Relaxed structures: Fm-3m ThN(100) on P-4m2 Ga2AsP(001) [zincblende (100)]

5 cells of ThN(100) on 4 of Ga2AsP(001), with [031] along [010]; the film is strained by −4.1% and −4.1% in the plane and +3.4% along its normal. The learned potential PET-MAD placed the film on the substrate, for up to three pairs of terminations. DFT then relaxed up to 6 Å on each side of the interface, with the rest of the substrate held and the rest of the film rigid, and the same atoms of each slab alone.

The interface (16 As, 32 Ga, 25 N, 16 P and 25 Th atoms), relaxed in r2SCAN+rVV10:
114
Lattice="0 7.8245 0 -7.8245 0 0 0 0 46.08" pbc="T T F"
Ga -5.868 0.003 6.512
Ga -1.956 3.915 6.512
As -3.592 0.006 6.625
As -0.322 0.004 6.63
As -7.504 3.918 6.625
As -4.234 3.916 6.63
Ga -3.911 1.96 8.156
Ga -0.001 1.961 8.153
Ga -7.823 5.872 8.156
Ga -3.913 5.873 8.153
P -5.869 1.95 9.53
P -1.954 1.963 9.53
P -5.866 5.875 9.53
P -1.957 5.862 9.53
Ga -5.868 0 10.861
Ga -1.956 0 10.861
Ga -5.868 3.912 10.861
Ga -1.956 3.912 10.861
As -3.912 0 12.3
As 0 0 12.3
As -3.912 3.912 12.3
As 0 3.912 12.3
Ga -3.912 1.956 13.739
Ga 0 1.956 13.739
Ga -3.912 5.868 13.739
Ga 0 5.868 13.739
P -5.868 1.956 15.08
P -1.956 1.956 15.08
P -5.868 5.868 15.08
P -1.956 5.868 15.08
Ga -5.868 0 16.422
Ga -1.956 0 16.422
Ga -5.868 3.912 16.422
Ga -1.956 3.912 16.422
As -3.912 0 17.861
As 0 0 17.861
As -3.912 3.912 17.861
As 0 3.912 17.861
Ga -3.912 1.956 19.3
Ga 0 1.956 19.3
Ga -3.912 5.868 19.3
Ga 0 5.868 19.3
P -5.868 1.956 20.642
P -1.956 1.956 20.642
P -5.868 5.868 20.642
P -1.956 5.868 20.642
Ga -5.874 3.925 21.982
Ga -1.963 3.916 22.003
Ga -5.83 7.82 21.988
Ga -1.992 7.818 21.977
As -7.814 3.912 23.435
As -3.935 3.992 23.438
As -0.006 7.767 23.362
As -3.902 0.004 23.472
Ga -7.815 1.856 24.796
Ga -3.943 2.041 24.847
Ga -0.039 5.907 24.904
Ga -3.965 5.882 25.004
P -1.883 2.21 26.183
P -5.839 1.764 26.26
P -5.954 5.94 26.343
P -1.931 5.82 26.35
Ga -7.009 3.782 26.64
Ga -2.799 0.189 26.778
Th -7.461 0.063 28.694
Th -1.232 3.237 29.009
Th -4.393 1.621 29.062
Th -5.954 4.795 29.207
Th -2.815 6.321 29.203
N -1.865 0.841 29.426
N -6.756 2.267 29.486
N -3.609 3.95 29.455
N -0.432 5.7 29.489
N -5.297 7.171 29.508
N -4.372 1.644 31.663
N -1.241 3.206 31.706
N -5.935 4.777 31.727
N -2.809 6.339 31.733
Th -2.015 0.866 31.86
Th -6.733 2.412 31.879
Th -3.584 3.977 31.912
Th -0.458 5.559 31.911
Th -5.167 7.14 31.919
N -7.515 0.079 32.026
Th -7.502 0.082 34.543
N -2.025 0.866 34.544
Th -4.372 1.647 34.543
N -6.72 2.43 34.544
Th -1.242 3.211 34.543
N -3.59 3.995 34.544
Th -5.937 4.776 34.543
N -0.46 5.56 34.544
Th -2.807 6.341 34.543
N -5.155 7.125 34.544
Th -2.022 0.856 37.127
Th -6.717 2.421 37.127
Th -3.587 3.986 37.127
Th -0.457 5.551 37.127
Th -5.152 7.116 37.127
N -7.497 0.08 37.292
N -4.367 1.644 37.292
N -1.238 3.209 37.292
N -5.932 4.774 37.292
N -2.803 6.339 37.292
N -2.018 0.864 39.621
N -6.713 2.429 39.621
N -3.583 3.994 39.621
N -0.453 5.559 39.621
N -5.148 7.124 39.621
Th -7.495 0.072 39.752
Th -4.365 1.637 39.752
Th -1.235 3.202 39.752
Th -5.93 4.767 39.752
Th -2.8 6.332 39.752

The strained slab of Fm-3m ThN(100) alone (25 N and 25 Th atoms), relaxed in r2SCAN+rVV10:
50
Lattice="0 7.8245 0 -7.8245 0 0 0 0 24" pbc="T T F"
Th -7.57 0.43 6.742
N -2.093 1.212 6.742
Th -4.44 1.995 6.742
N -6.787 2.777 6.742
Th -1.31 3.56 6.742
N -3.658 4.342 6.742
Th -6.005 5.125 6.742
N -0.528 5.907 6.742
Th -2.875 6.69 6.742
N -5.223 7.472 6.742
N -7.57 0.43 9.326
N -4.44 1.995 9.326
N -1.311 3.56 9.326
N -6.005 5.125 9.326
N -2.876 6.69 9.326
Th -2.093 1.213 9.366
Th -6.788 2.777 9.366
Th -3.658 4.342 9.366
Th -0.528 5.907 9.366
Th -5.223 7.472 9.366
Th -7.57 0.429 11.995
N -2.094 1.213 11.995
Th -4.44 1.994 11.995
N -6.788 2.778 11.995
Th -1.31 3.559 11.995
N -3.659 4.343 11.995
Th -6.005 5.124 11.995
N -0.529 5.908 11.995
Th -2.875 6.689 11.995
N -5.223 7.473 11.995
Th -2.091 1.204 14.578
Th -6.785 2.769 14.578
Th -3.655 4.334 14.578
Th -0.526 5.899 14.578
Th -5.22 7.464 14.578
N -7.566 0.427 14.744
N -4.436 1.992 14.744
N -1.306 3.557 14.744
N -6.001 5.122 14.744
N -2.871 6.687 14.744
N -2.087 1.212 17.073
N -6.781 2.777 17.073
N -3.651 4.342 17.073
N -0.522 5.907 17.073
N -5.216 7.472 17.073
Th -7.563 0.42 17.203
Th -4.434 1.985 17.203
Th -1.304 3.55 17.203
Th -5.998 5.115 17.203
Th -2.869 6.68 17.203

The interface (16 As, 32 Ga, 25 N, 16 P and 25 Th atoms), relaxed in r2SCAN+rVV10:
114
Lattice="0 7.8245 0 -7.8245 0 0 0 0 48" pbc="T T F"
Ga -3.915 1.956 7.446
Ga -0.003 5.868 7.446
P -6.097 1.96 7.563
P -1.734 1.958 7.56
P -5.646 5.87 7.56
P -2.185 5.872 7.563
Ga -5.87 0.002 8.989
Ga -1.961 0.001 8.992
Ga -5.873 3.914 8.992
Ga -1.958 3.914 8.989
As -0.003 0.003 10.452
As -3.916 3.915 10.452
As -0.002 3.91 10.453
As -3.914 7.822 10.453
Ga -3.912 1.956 11.876
Ga 0 1.956 11.876
Ga -3.912 5.868 11.876
Ga 0 5.868 11.876
P -5.868 1.956 13.218
P -1.956 1.956 13.218
P -5.868 5.868 13.218
P -1.956 5.868 13.218
Ga -5.868 0 14.559
Ga -1.956 0 14.559
Ga -5.868 3.912 14.559
Ga -1.956 3.912 14.559
As -3.912 0 15.998
As 0 0 15.998
As -3.912 3.912 15.998
As 0 3.912 15.998
Ga -3.912 1.956 17.437
Ga 0 1.956 17.437
Ga -3.912 5.868 17.437
Ga 0 5.868 17.437
P -5.868 1.956 18.779
P -1.956 1.956 18.779
P -5.868 5.868 18.779
P -1.956 5.868 18.779
Ga -5.868 0 20.12
Ga -1.956 0 20.12
Ga -5.868 3.912 20.12
Ga -1.956 3.912 20.12
As -3.912 0 21.559
As 0 0 21.559
As -3.912 3.912 21.559
As 0 3.912 21.559
Ga -7.814 1.942 22.992
Ga -3.909 1.951 23.016
Ga -3.882 5.872 22.99
Ga -0.032 5.872 23.007
P -1.928 1.894 24.35
P -5.882 1.951 24.349
P -5.856 5.906 24.294
P -1.972 5.866 24.387
Ga -5.888 3.988 25.629
Ga -1.932 3.834 25.671
Ga -5.847 7.782 25.721
Ga -1.929 7.822 25.811
As -3.989 3.571 27.114
As -0.028 4.136 27.189
As -3.948 0.112 27.289
As -7.762 7.652 27.262
Ga -6.637 2.048 27.63
Ga -2.999 5.657 27.732
Th -6.19 5.718 29.7
Th -4.61 2.546 30.028
Th -1.456 4.17 30.062
Th -7.712 0.996 30.196
Th -3.022 7.29 30.201
N -3.97 4.94 30.435
N -5.406 0.085 30.486
N -2.232 1.838 30.461
N -6.923 3.526 30.482
N -0.543 6.444 30.499
N -7.731 1.007 32.723
N -4.601 2.577 32.689
N -1.469 4.14 32.662
N -3.032 7.267 32.723
Th -5.384 0.224 32.908
Th -2.256 1.806 32.91
Th -6.935 3.372 32.877
Th -3.826 4.918 32.865
Th -0.673 6.471 32.914
N -6.152 5.705 33.018
N -5.381 0.222 35.542
Th -7.728 1.003 35.541
N -2.251 1.787 35.542
Th -4.598 2.568 35.541
N -6.946 3.352 35.542
Th -1.468 4.133 35.541
N -3.816 4.917 35.542
Th -6.163 5.698 35.541
N -0.686 6.482 35.542
Th -3.033 7.263 35.541
Th -5.378 0.213 38.125
Th -2.248 1.778 38.125
Th -6.943 3.343 38.125
Th -3.813 4.908 38.125
Th -0.683 6.473 38.125
N -7.723 1.001 38.291
N -4.594 2.566 38.291
N -1.464 4.131 38.291
N -6.159 5.696 38.291
N -3.029 7.261 38.291
N -5.374 0.221 40.619
N -2.244 1.786 40.619
N -6.939 3.351 40.619
N -3.809 4.916 40.619
N -0.679 6.481 40.619
Th -7.721 0.994 40.75
Th -4.591 2.559 40.75
Th -1.461 4.124 40.75
Th -6.156 5.689 40.75
Th -3.026 7.254 40.75
